Relaxed crystal structures

Cs2CrP2 (P-1), relaxed in r2SCAN+rVV10:
{"group": "P-1", "cell": {"a": 6.052, "b": 7.672, "c": 7.889, "alpha": 111.76, "beta": 108.46, "gamma": 90.5}, "sites": [["Cs", "2i", 0.1255, 0.4767, 0.287], ["Cs", "2i", 0.3564, 0.2016, 0.6602], ["Cr", "2i", 0.2519, 0.9998, 0.9989], ["P", "2i", 0.0692, 0.907, 0.167], ["P", "2i", 0.4217, 0.775, 0.8126]]}

Cs5CrP2H2 (P42/m), relaxed in r2SCAN+rVV10:
{"group": "P4_2/m", "cell": {"a": 10.619, "c": 6.321}, "sites": [["Cr", "2e", 0, 0, 0.25], ["P", "4j", 0.1414, 0.0816, 0], ["Cs", "4j", 0.8448, 0.2599, 0], ["Cs", "4j", 0.3003, 0.3934, 0], ["Cs", "2d", 0.5, 0, 0], ["H", "4j", 0.5576, 0.296, 0]]}

Cs9Cr2P4H5 (I4/mmm), relaxed in r2SCAN+rVV10:
{"group": "I4/mmm", "cell": {"a": 14.631, "c": 6.146}, "sites": [["Cs", "2a", 0, 0, 0], ["Cs", "8h", 0.3187, 0.3187, 0], ["Cs", "8i", 0.2747, 0, 0], ["Cr", "4d", 0, 0.5, 0.25], ["P", "8j", 0.1162, 0.5, 0], ["H", "2b", 0, 0, 0.5], ["H", "8h", 0.1653, 0.1653, 0]]}

K4CrP2Br2 (P2/m), relaxed in r2SCAN+rVV10:
{"group": "P2/m", "cell": {"a": 9.717, "b": 6.131, "c": 9.928, "beta": 98.36}, "sites": [["K", "2m", 0.0281, 0, 0.7047], ["K", "2m", 0.4549, 0, 0.2552], ["K", "2n", 0.2613, 0.5, 0.4423], ["K", "2n", 0.3022, 0.5, 0.9831], ["Cr", "2i", 0, 0.25, 0], ["P", "2m", 0.1795, 0, 0.0188], ["P", "2n", 0.0185, 0.5, 0.1712], ["Br", "2m", 0.2631, 0, 0.5059], ["Br", "2n", 0.4798, 0.5, 0.7321]]}

Cs4CrSiP4 (P2/m), relaxed in r2SCAN+rVV10:
{"group": "P2/m", "cell": {"a": 10.336, "b": 6.145, "c": 10.393, "beta": 90.41}, "sites": [["Cs", "2m", 0.0351, 0, 0.6875], ["Cs", "2m", 0.4973, 0, 0.8071], ["Cs", "2n", 0.195, 0.5, 0.4584], ["Cs", "2n", 0.3144, 0.5, 0.0019], ["Cr", "2i", 0, 0.2498, 0], ["Si", "2l", 0.5, 0.25, 0.5], ["P", "2m", 0.1661, 0, 0.0092], ["P", "2m", 0.3377, 0, 0.4936], ["P", "2n", 0.0062, 0.5, 0.8393], ["P", "2n", 0.4862, 0.5, 0.6612]]}

Cs9Cr2P4H5 (C2/m), relaxed in r2SCAN+rVV10:
{"group": "C2/m", "cell": {"a": 20.723, "b": 6.126, "c": 10.858, "beta": 111.3}, "sites": [["Cr", "4g", 0, 0.249, 0], ["P", "4i", 0.0391, 0, 0.8886], ["P", "4i", 0.4206, 0, 0.8741], ["Cs", "4i", 0.8466, 0, 0.7489], ["Cs", "4i", 0.5801, 0, 0.7849], ["Cs", "4i", 0.2382, 0, 0.8648], ["Cs", "4i", 0.3507, 0, 0.5126], ["Cs", "2c", 0, 0, 0.5], ["H", "4i", 0.2743, 0, 0.1758], ["H", "4i", 0.1699, 0, 0.5526], ["H", "2d", 0.5, 0, 0.5]]}

Rb9Cr2P4H5 (C2/m), relaxed in r2SCAN+rVV10:
{"group": "C2/m", "cell": {"a": 19.522, "b": 6.005, "c": 10.291, "beta": 109.96}, "sites": [["Cr", "4g", 0, 0.2481, 0], ["P", "4i", 0.0412, 0, 0.8748], ["P", "4i", 0.4173, 0, 0.875], ["Rb", "4i", 0.8471, 0, 0.757], ["Rb", "4i", 0.5764, 0, 0.7794], ["Rb", "4i", 0.2269, 0, 0.8605], ["Rb", "4i", 0.3444, 0, 0.5097], ["Rb", "2c", 0, 0, 0.5], ["H", "4i", 0.2777, 0, 0.1782], ["H", "4i", 0.1791, 0, 0.5427], ["H", "2d", 0.5, 0, 0.5]]}

RbH (Fm-3m), relaxed in r2SCAN+rVV10:
{"group": "Fm-3m", "cell": {"a": 5.948}, "sites": [["Rb", "4a", 0, 0, 0], ["H", "4b", 0.5, 0.5, 0.5]]}

Rb9Cr2P4H5 (C2/m), relaxed in r2SCAN+rVV10:
{"group": "C2/m", "cell": {"a": 14.256, "b": 5.926, "c": 13.798, "beta": 108.1}, "sites": [["Cr", "4g", 0, 0.2537, 0], ["P", "4i", 0.1213, 0, 0.063], ["P", "4i", 0.4771, 0, 0.1189], ["Rb", "4i", 1.0053, 0, 0.2362], ["Rb", "4i", 0.7415, 0, 0.0932], ["Rb", "4i", 0.3262, 0, 0.2963], ["Rb", "4i", 0.6709, 0, 0.3906], ["Rb", "2c", 0, 0, 0.5], ["H", "4i", 0.8383, 0, 0.3107], ["H", "4i", 0.1745, 0, 0.4103], ["H", "2d", 0.5, 0, 0.5]]}

Rb9Cr2P4H5 (C2/m), relaxed in r2SCAN+rVV10:
{"group": "C2/m", "cell": {"a": 20.002, "b": 6.08, "c": 11.03, "beta": 108.83}, "sites": [["Cr", "4g", 0, 0.2353, 0], ["P", "4i", 0.0189, 0, 0.8445], ["P", "4i", 0.4082, 0, 0.9027], ["Rb", "4i", 0.8374, 0, 0.7947], ["Rb", "4i", 0.5715, 0, 0.7717], ["Rb", "4i", 0.2064, 0, 0.8729], ["Rb", "4i", 0.3738, 0, 0.5841], ["Rb", "2c", 0, 0, 0.5], ["H", "4i", 0.2828, 0, 0.1351], ["H", "4i", 0.3596, 0, 0.9748], ["H", "2d", 0.5, 0, 0.5]]}
